Relaxed structures: Cu3Au(111) on TeO2(100) (paratellurite structure)

The metal film is strained to fit the substrate, and the learned potential PET-MAD placed it. DFT then relaxed the substrate's upper half and the film's two nearest planes, with the rest of the film rigid.

The substrate's slab alone (32 O and 16 Te atoms), relaxed in r2SCAN+rVV10:
48
Lattice="4.7876 7.63 0 -4.7876 7.63 0 0 0 28.6183" pbc="T T F"
Te -2.52 5.615 5.5
Te 2.268 5.615 5.5
O 0.797 4.493 5.656
O 0.797 12.123 5.656
O -3.152 7.189 6.24
O 1.636 7.189 6.24
O -0.763 2.267 6.436
O -0.762 9.897 6.436
O -1.504 5.097 7.035
O -1.504 12.727 7.035
Te -0.168 3.647 7.432
Te -0.168 11.277 7.432
Te -4.69 7.699 7.74
Te 0.097 7.699 7.74
O -3.539 9.084 8.291
O 1.249 9.084 8.291
O 0.726 6.246 8.774
O 0.726 13.876 8.774
O -1.657 3.333 8.88
O -1.657 10.963 8.88
O -1.153 8.119 9.389
O 3.635 8.119 9.389
Te -2.279 9.537 9.929
Te 2.509 9.538 9.929
Te -2.538 5.707 10.1
Te 2.249 5.708 10.105
O 1.086 4.321 10.669
O 1.085 11.949 10.661
O -3.135 7.148 11.154
O 1.653 7.15 11.155
O -0.748 2.426 11.307
O -0.746 10.056 11.31
O -1.306 5.256 11.77
O -1.297 12.889 11.775
Te -0.13 3.903 12.332
Te -0.122 11.531 12.328
Te -4.624 7.467 12.597
Te 0.155 7.462 12.592
O -3.282 8.911 12.996
O 1.498 8.896 13
O 0.729 6.063 13.575
O 0.745 13.719 13.602
O -1.687 3.383 13.826
O -1.651 11 13.838
O -0.801 8.3 14.371
O 3.984 8.324 14.375
Te -2.279 9.409 14.543
Te 2.496 9.417 14.543

The substrate's slab alone (32 O and 16 Te atoms), relaxed in r2SCAN+rVV10:
48
Lattice="4.7876 7.63 0 -4.7876 7.63 0 0 0 28.6183" pbc="T T F"
Te -2.52 5.615 5.5
Te 2.268 5.615 5.5
O 0.797 4.493 5.656
O 0.797 12.123 5.656
O -3.152 7.189 6.24
O 1.636 7.189 6.24
O -0.763 2.267 6.436
O -0.762 9.897 6.436
O -1.504 5.097 7.035
O -1.504 12.727 7.035
Te -0.168 3.647 7.432
Te -0.168 11.277 7.432
Te -4.69 7.699 7.74
Te 0.097 7.699 7.74
O -3.539 9.084 8.291
O 1.249 9.084 8.291
O 0.726 6.246 8.774
O 0.726 13.876 8.774
O -1.657 3.333 8.88
O -1.657 10.963 8.88
O -1.153 8.119 9.389
O 3.635 8.119 9.389
Te -2.279 9.537 9.929
Te 2.509 9.538 9.929
Te -2.542 5.705 10.098
Te 2.246 5.705 10.098
O 1.061 4.333 10.658
O 1.061 11.963 10.658
O -3.13 7.153 11.144
O 1.658 7.153 11.144
O -0.753 2.427 11.313
O -0.753 10.057 11.313
O -1.33 5.248 11.778
O -1.33 12.878 11.778
Te -0.131 3.91 12.329
Te -0.131 11.54 12.329
Te -4.622 7.468 12.583
Te 0.165 7.468 12.583
O -3.262 8.883 12.998
O 1.526 8.883 12.998
O 0.724 6.052 13.555
O 0.724 13.682 13.555
O -1.666 3.372 13.848
O -1.666 11.002 13.848
O -0.773 8.312 14.364
O 4.015 8.312 14.364
Te -2.27 9.4 14.545
Te 2.518 9.4 14.545

The strained film alone (12 Au and 36 Cu atoms), relaxed in r2SCAN+rVV10:
48
Lattice="4.7876 7.63 0 -4.7876 7.63 0 0 0 28.6183" pbc="T T F"
Cu 0.566 1.846 16.65
Cu -1.689 3.086 16.643
Cu 0.566 4.326 16.65
Au -1.802 5.629 16.559
Cu 3.099 5.629 16.643
Cu -4.221 6.869 16.65
Cu 0.566 6.933 16.65
Cu -1.689 8.172 16.643
Au 2.986 8.172 16.559
Cu 0.566 9.413 16.65
Au -1.802 10.716 16.559
Cu 0.566 12.019 16.65
Cu -0.92 1.806 18.729
Cu 1.485 3.086 18.726
Cu -0.92 4.366 18.728
Cu -3.303 5.629 18.726
Au 1.486 5.63 18.72
Cu -0.92 6.892 18.729
Cu 3.868 6.909 18.728
Au -3.302 8.173 18.72
Cu 1.485 8.173 18.726
Cu -0.92 9.453 18.728
Au 1.486 10.716 18.72
Cu -0.92 11.979 18.729
Cu -0.056 0.544 20.841
Au -0.056 3.087 20.841
Cu -2.449 4.359 20.841
Cu 2.338 4.359 20.841
Cu -0.056 5.631 20.841
Cu -2.449 6.902 20.841
Cu 2.338 6.902 20.841
Au -0.056 8.174 20.841
Cu -2.449 9.446 20.841
Cu 2.338 9.446 20.841
Cu -0.056 10.717 20.841
Au -0.056 13.261 20.841
Cu 0.742 1.816 22.986
Cu -1.651 3.087 22.986
Cu 0.742 4.359 22.986
Au -1.652 5.631 22.986
Cu 3.136 5.631 22.986
Cu -4.045 6.902 22.986
Cu 0.742 6.902 22.986
Cu -1.652 8.174 22.986
Au 3.136 8.174 22.986
Cu 0.742 9.446 22.986
Au -1.652 10.717 22.986
Cu 0.742 11.989 22.986
